Relaxed surfaces of AlTiFe2 (Fm-3m)

Miller indices refer to the conventional cell with roughly a = 5.8 Å. A slab's termination, or an adsorbate's site, needn't be the most stable one. Unless it was free, the lattice is the bulk crystal's, which may come from another functional.

A (100) slab (4 Al, 8 Fe and 4 Ti atoms, net moment 6.2 μB), relaxed in r2SCAN with the first 8 atoms held:
16
Lattice="4.0952 0 0 0 4.0952 0 0 0 24.835" pbc="T T F"
Fe 2.048 0 10.246
Fe 0 2.048 10.246
Al 0 0 11.694
Ti 2.048 2.048 11.694
Fe 2.048 0 13.141
Fe 0 2.048 13.141
Ti 0 0 14.589
Al 2.048 2.048 14.589
Fe 2.048 0 7.199
Fe 0 2.048 7.199
Ti 0 0 8.891
Al 2.048 2.048 8.863
Fe 2.048 0 16.137
Fe 0 2.048 16.137
Al 0 0 17.419
Ti 2.048 2.048 17.4

A (311) slab (12 Al, 24 Fe and 12 Ti atoms, net moment 20.9 μB), relaxed in r2SCAN:
48
Lattice="4.0952 0 0 0 13.5821 0 0 0 25.1771" pbc="T T F"
Al 0 0.286 7.375
Fe 2.048 6.687 7.516
Fe 0 11.433 7.762
Ti 0 8.736 8.225
Ti 2.048 2.059 8.388
Fe 2.048 13.005 8.452
Fe 0 6.266 8.672
Al 2.048 10.558 9.078
Al 0 3.775 9.186
Fe 2.048 8.012 9.43
Fe 0 1.336 9.472
Ti 2.048 5.459 9.997
Ti 0 12.391 10.014
Fe 0 9.868 10.299
Fe 2.048 3.066 10.416
Al 2.048 0.633 10.854
Al 0 7.42 10.924
Fe 2.048 11.746 11.231
Fe 0 4.943 11.304
Ti 2.048 9.275 11.717
Ti 0 2.465 11.77
Fe 0 0.008 12.131
Fe 2.048 6.771 12.145
Al 2.048 4.316 12.623
Al 0 11.118 12.554
Fe 2.048 1.844 13.046
Fe 0 8.664 13.032
Ti 2.048 12.969 13.407
Ti 0 6.159 13.46
Fe 0 3.688 13.946
Fe 2.048 10.491 13.873
Al 0 1.22 14.323
Al 2.048 8.015 14.253
Fe 0 12.369 14.761
Fe 2.048 5.566 14.879
Ti 2.048 3.043 15.163
Ti 0 9.975 15.18
Fe 2.048 0.516 15.705
Fe 0 7.422 15.747
Al 2.048 11.659 15.991
Al 0 4.876 16.099
Fe 2.048 9.168 16.506
Fe 0 2.429 16.726
Ti 0 13.375 16.789
Ti 2.048 6.698 16.952
Fe 2.048 4.001 17.416
Fe 0 8.747 17.662
Al 2.048 1.566 17.802

A (110) slab (6 Al, 12 Fe and 6 Ti atoms, net moment 10.9 μB), relaxed in r2SCAN:
24
Lattice="4.0952 0 0 0 5.7914 0 0 0 24.9379" pbc="T T F"
Al 0 0 7.134
Ti 0 2.896 7.233
Fe 2.048 1.384 7.4
Fe 2.048 4.408 7.4
Fe 0 1.463 9.279
Fe 0 4.329 9.279
Ti 2.048 0 9.468
Al 2.048 2.896 9.467
Fe 2.048 1.444 11.441
Fe 2.048 4.347 11.441
Al 0 0 11.459
Ti 0 2.896 11.479
Ti 2.048 0 13.459
Fe 0 1.451 13.497
Al 2.048 2.896 13.479
Fe 0 4.34 13.497
Al 0 0 15.471
Ti 0 2.896 15.47
Fe 2.048 1.433 15.659
Fe 2.048 4.359 15.659
Fe 0 1.512 17.538
Fe 0 4.279 17.538
Ti 2.048 0 17.705
Al 2.048 2.896 17.804

A (111) slab (4 Al, 8 Fe and 4 Ti atoms, net moment 5.5 μB), relaxed in r2SCAN with the first 6 atoms held:
16
Lattice="4.0952 0 0 -2.0476 3.5465 0 0 0 27.2388" pbc="T T F"
Al 0 2.364 11.53
Fe 2.048 1.182 12.366
Ti 0 0 13.201
Fe 0 2.364 14.037
Al 2.048 1.182 14.873
Fe 0 0 15.709
Fe 2.048 1.182 7.493
Al 0 0 8.229
Fe 0 2.364 8.767
Ti 2.048 1.182 9.971
Fe 0 0 10.656
Ti 0 2.364 16.447
Fe 2.048 1.182 17.509
Al 0 0 18.177
Fe 0 2.364 18.946
Ti 2.048 1.182 19.847

A (210) slab (16 Al, 32 Fe and 16 Ti atoms, net moment 29.6 μB), relaxed in r2SCAN:
64
Lattice="5.7914 0 0 0 12.95 0 0 0 25.06" pbc="T T F"
Al 0 0.006 7.447
Ti 2.896 0.078 7.494
Fe 1.36 4.899 8.013
Fe 4.431 4.899 8.013
Fe 1.405 10.97 8.089
Fe 4.387 10.97 8.089
Al 0 8.914 8.299
Ti 2.896 8.866 8.383
Ti 0 2.68 8.715
Al 2.896 2.723 8.659
Fe 1.464 0.727 9.228
Fe 4.328 0.727 9.228
Fe 1.372 7.035 9.181
Fe 4.42 7.035 9.181
Ti 0 11.813 10.001
Al 2.896 11.779 9.978
Al 0 5.135 10.138
Ti 2.896 5.123 10.075
Fe 1.473 9.688 10.309
Fe 4.319 9.688 10.309
Fe 1.438 3.236 10.612
Fe 4.353 3.236 10.612
Ti 0 7.711 11.248
Al 2.896 7.714 11.198
Al 0 1.329 11.27
Ti 2.896 1.335 11.26
Fe 1.445 12.319 11.858
Fe 4.346 12.319 11.858
Fe 1.453 5.812 11.966
Fe 4.338 5.812 11.966
Al 0 10.375 12.45
Ti 2.896 10.38 12.46
Ti 0 3.865 12.6
Al 2.896 3.87 12.61
Fe 1.442 8.433 13.094
Fe 4.349 8.433 13.094
Fe 1.451 1.926 13.202
Fe 4.341 1.926 13.202
Ti 2.896 6.534 13.812
Ti 0 12.91 13.8
Al 2.896 12.916 13.79
Al 0 6.531 13.862
Fe 1.457 11.009 14.448
Fe 4.334 11.009 14.448
Fe 1.423 4.557 14.751
Fe 4.368 4.557 14.751
Al 2.896 9.11 14.922
Ti 0 9.122 14.985
Ti 2.896 2.432 15.059
Al 0 2.466 15.082
Fe 1.432 0.568 15.832
Fe 4.359 0.568 15.832
Fe 1.524 7.21 15.879
Fe 4.267 7.21 15.879
Ti 2.896 11.565 16.345
Al 0 11.522 16.401
Ti 0 5.379 16.678
Al 2.896 5.331 16.761
Fe 1.491 3.275 16.971
Fe 4.301 3.275 16.971
Fe 1.535 9.346 17.047
Fe 4.256 9.346 17.047
Ti 0 1.217 17.566
Al 2.896 1.289 17.613

A (331) slab (16 Al, 32 Fe and 16 Ti atoms, net moment 30.9 μB), relaxed in r2SCAN:
64
Lattice="4.0952 0 0 0 17.8504 0 0 0 25.3292" pbc="T T F"
Ti 0 3.022 7.464
Fe 2.048 1.409 7.711
Fe 0 10.259 7.831
Al 0 0.024 7.892
Al 2.048 8.8 7.939
Fe 0 7.452 8.302
Fe 2.048 16.494 8.343
Ti 2.048 6.049 8.626
Ti 0 15.035 8.615
Fe 2.048 13.591 9.038
Fe 0 4.755 9.101
Al 2.048 3.311 9.411
Fe 2.048 10.839 9.425
Al 0 12.213 9.389
Fe 0 1.936 9.56
Ti 2.048 0.507 10.022
Ti 0 9.329 10.048
Fe 0 16.893 10.225
Fe 2.048 7.925 10.288
Al 2.048 15.516 10.714
Al 0 6.579 10.757
Fe 0 14.106 10.926
Fe 2.048 5.175 10.966
Ti 0 3.76 11.415
Ti 2.048 12.677 11.387
Fe 2.048 2.35 11.665
Fe 0 11.271 11.656
Al 0 0.937 11.982
Al 2.048 9.857 11.992
Fe 0 8.458 12.35
Fe 2.048 17.391 12.294
Ti 0 15.98 12.649
Ti 2.048 7.038 12.68
Fe 0 5.627 13.035
Fe 2.048 14.559 12.979
Al 2.048 4.231 13.347
Al 0 13.161 13.337
Fe 0 2.817 13.664
Fe 2.048 11.747 13.673
Ti 2.048 1.407 13.914
Ti 0 10.34 13.942
Fe 2.048 8.912 14.403
Fe 0 17.842 14.363
Al 0 7.501 14.615
Al 2.048 16.439 14.572
Fe 0 15.093 15.041
Fe 2.048 6.124 15.104
Ti 0 4.66 15.307
Ti 2.048 13.689 15.281
Fe 2.048 3.231 15.769
Al 0 1.856 15.918
Al 2.048 10.804 15.94
Fe 0 12.179 15.904
Fe 2.048 0.412 16.228
Fe 0 9.427 16.291
Ti 2.048 7.983 16.714
Ti 0 16.969 16.703
Fe 0 6.523 16.987
Fe 2.048 15.565 17.028
Al 2.048 5.143 17.437
Al 0 14.218 17.39
Fe 2.048 12.759 17.498
Fe 0 3.759 17.619
Ti 2.048 2.146 17.865

A (100) slab (16 Al, 32 Fe and 16 Ti atoms, net moment 22.9 μB), relaxed in r2SCAN:
64
Lattice="4.0952 0 0 0 16.3806 0 0 0 26.2829" pbc="T T F"
Fe 0 11.431 6.676
Fe 2.048 15.73 7.061
Fe 0 14.085 7.16
Fe 2.048 12.554 7.29
Al 0 16.325 8.743
Ti 2.048 10.32 8.795
Ti 2.048 2.005 8.875
Al 0 4.08 8.905
Ti 2.048 6.153 8.906
Al 0 8.22 8.889
Al 0 12.316 8.975
Ti 2.048 14.33 9
Fe 2.048 0.052 10.19
Fe 0 2.042 10.162
Fe 2.048 4.099 10.174
Fe 0 6.142 10.168
Fe 2.048 8.171 10.162
Fe 0 10.224 10.187
Fe 2.048 12.246 10.252
Fe 0 14.354 10.283
Ti 0 0.017 11.71
Al 2.048 2.065 11.697
Ti 0 4.094 11.729
Al 2.048 6.141 11.699
Ti 0 8.187 11.723
Al 2.048 10.213 11.695
Ti 0 12.276 11.749
Al 2.048 14.338 11.746
Fe 2.048 0.032 13.138
Fe 0 2.064 13.142
Fe 2.048 4.101 13.142
Fe 0 6.137 13.141
Fe 2.048 8.174 13.141
Fe 0 10.206 13.145
Fe 2.048 12.263 13.144
Fe 0 14.355 13.139
Al 0 12.281 14.537
Ti 2.048 14.343 14.534
Al 0 0.024 14.587
Ti 2.048 2.051 14.559
Al 0 4.097 14.584
Ti 2.048 6.143 14.554
Al 0 8.172 14.586
Ti 2.048 10.221 14.573
Fe 2.048 12.264 16
Fe 0 14.373 16.031
Fe 2.048 0.014 16.096
Fe 0 2.067 16.121
Fe 2.048 4.096 16.115
Fe 0 6.138 16.109
Fe 2.048 8.196 16.12
Fe 0 10.186 16.093
Ti 0 12.289 17.283
Al 2.048 14.303 17.308
Al 2.048 2.018 17.393
Ti 0 4.085 17.377
Al 2.048 6.158 17.378
Ti 0 8.233 17.408
Al 2.048 10.293 17.54
Ti 0 16.299 17.488
Fe 0 14.065 18.993
Fe 2.048 12.533 19.123
Fe 0 10.889 19.222
Fe 2.048 15.187 19.607
